Relaxed crystal structures

CdSnO2(OH)2 (C2/m), relaxed in r2SCAN+rVV10:
{"group": "C2/m", "cell": {"a": 9.512, "b": 3.2, "c": 5.902, "beta": 99.26}, "sites": [["Cd", "2a", 0, 0, 0], ["Sn", "2d", 0, 0.5, 0.5], ["O", "4i", 0.1098, 0, 0.6746], ["O", "4i", 0.6176, 0, 0.2312], ["H", "4i", 0.7257, 0, 0.2707]]}

MgSnO2(OH)2 (C2/m), relaxed in r2SCAN+rVV10:
{"group": "C2/m", "cell": {"a": 9.409, "b": 3.125, "c": 5.46, "beta": 98.62}, "sites": [["Mg", "2a", 0, 0, 0], ["Sn", "2d", 0, 0.5, 0.5], ["O", "4i", 0.1093, 0, 0.6917], ["O", "4i", 0.6116, 0, 0.1943], ["H", "4i", 0.7191, 0, 0.2373]]}

NaSnN (P63mc), relaxed in r2SCAN+rVV10:
{"group": "P6_3mc", "cell": {"a": 3.313, "c": 10.982}, "sites": [["Na", "2a", 0, 0, 0], ["N", "2b", "1/3", "2/3", 0.1432], ["Sn", "2b", "2/3", "1/3", 0.2412]]}

LiSnN (P63mc), relaxed in r2SCAN+rVV10:
{"group": "P6_3mc", "cell": {"a": 3.235, "c": 9.897}, "sites": [["Li", "2b", "1/3", "2/3", 0], ["Sn", "2a", 0, 0, 0.2326], ["N", "2b", "1/3", "2/3", 0.6167]]}

NaLiSn2N2 (Pm), relaxed in r2SCAN+rVV10:
{"group": "Pm", "cell": {"a": 5.674, "b": 3.276, "c": 5.284, "beta": 91.41}, "sites": [["Na", "1a", 0, 0, 0], ["Li", "1b", 0.4894, 0.5, 0.0694], ["N", "1a", 0.6625, 0, 0.2825], ["N", "1b", 0.1777, 0.5, 0.2907], ["Sn", "1a", 0.3417, 0, 0.5073], ["Sn", "1b", 0.8417, 0.5, 0.4886]]}

NaSnN (P3m1), relaxed in r2SCAN+rVV10:
{"group": "P3m1", "cell": {"a": 3.318, "c": 5.427}, "sites": [["Na", "1a", 0, 0, 0], ["N", "1b", "1/3", "2/3", 0.2879], ["Sn", "1c", "2/3", "1/3", 0.4854]]}

Na2LiSn3N3 (P31m), relaxed in r2SCAN+rVV10:
{"group": "P31m", "cell": {"a": 5.7, "c": 5.369}, "sites": [["Na", "2b", "1/3", "2/3", 0], ["Li", "1a", 0, 0, 0.0819], ["N", "3c", 0.326, 0, 0.2871], ["Sn", "3c", 0.6637, 0, 0.4929]]}

NaCaSnON (R3m), relaxed in r2SCAN+rVV10:
{"group": "R3m", "cell": {"a": 3.362, "c": 24.67}, "sites": [["Na", "3a", 0, 0, 0], ["O", "3a", 0, 0, 0.3869], ["Ca", "3a", 0, 0, 0.7665], ["N", "3a", 0, 0, 0.1716], ["Sn", "3a", 0, 0, 0.5494]]}

Na2SnGeP2 (Pm), relaxed in r2SCAN+rVV10:
{"group": "Pm", "cell": {"a": 6.512, "b": 3.747, "c": 5.756, "beta": 90.59}, "sites": [["Na", "1a", 0, 0, 0], ["Na", "1b", 0.5111, 0.5, 0.0265], ["P", "1a", 0.6898, 0, 0.3647], ["P", "1b", 0.1635, 0.5, 0.3511], ["Sn", "1a", 0.343, 0, 0.5813], ["Ge", "1b", 0.8492, 0.5, 0.5675]]}

Na2Sn3ON2 (Cm), relaxed in r2SCAN+rVV10:
{"group": "Cm", "cell": {"a": 5.681, "b": 9.8, "c": 5.477, "beta": 91.63}, "sites": [["Na", "4b", 0, 0.3349, 0], ["O", "2a", 0.3492, 0, 0.2833], ["N", "4b", 0.836, 0.1696, 0.2928], ["Sn", "2a", 0.6865, 0, 0.4907], ["Sn", "4b", 0.6729, 0.3347, 0.4867]]}

NaSnP (P-3m1), relaxed in r2SCAN+rVV10:
{"group": "P-3m1", "cell": {"a": 3.871, "c": 11.663}, "sites": [["Na", "1a", 0, 0, 0], ["Na", "1b", 0, 0, 0.5], ["P", "2d", "1/3", "2/3", 0.1714], ["Sn", "2d", "2/3", "1/3", 0.2832]]}

NaSnP (Pnma), relaxed in r2SCAN+rVV10:
{"group": "Pnma", "cell": {"a": 6.691, "b": 3.758, "c": 11.828}, "sites": [["Na", "4c", 0.5368, 0.25, 0.7852], ["Sn", "4c", 0.7719, 0.25, 0.0295], ["P", "4c", 0.1462, 0.25, 0.1166]]}

NaSnP (P21/c), relaxed in r2SCAN+rVV10:
{"group": "P2_1/c", "cell": {"a": 3.853, "b": 12.132, "c": 6.867, "beta": 107.42}, "sites": [["Na", "4e", 0.2464, 0.7639, 0.5157], ["Sn", "4e", 0.1211, 0.0233, 0.757], ["P", "4e", 0.3306, 0.1104, 0.1503]]}
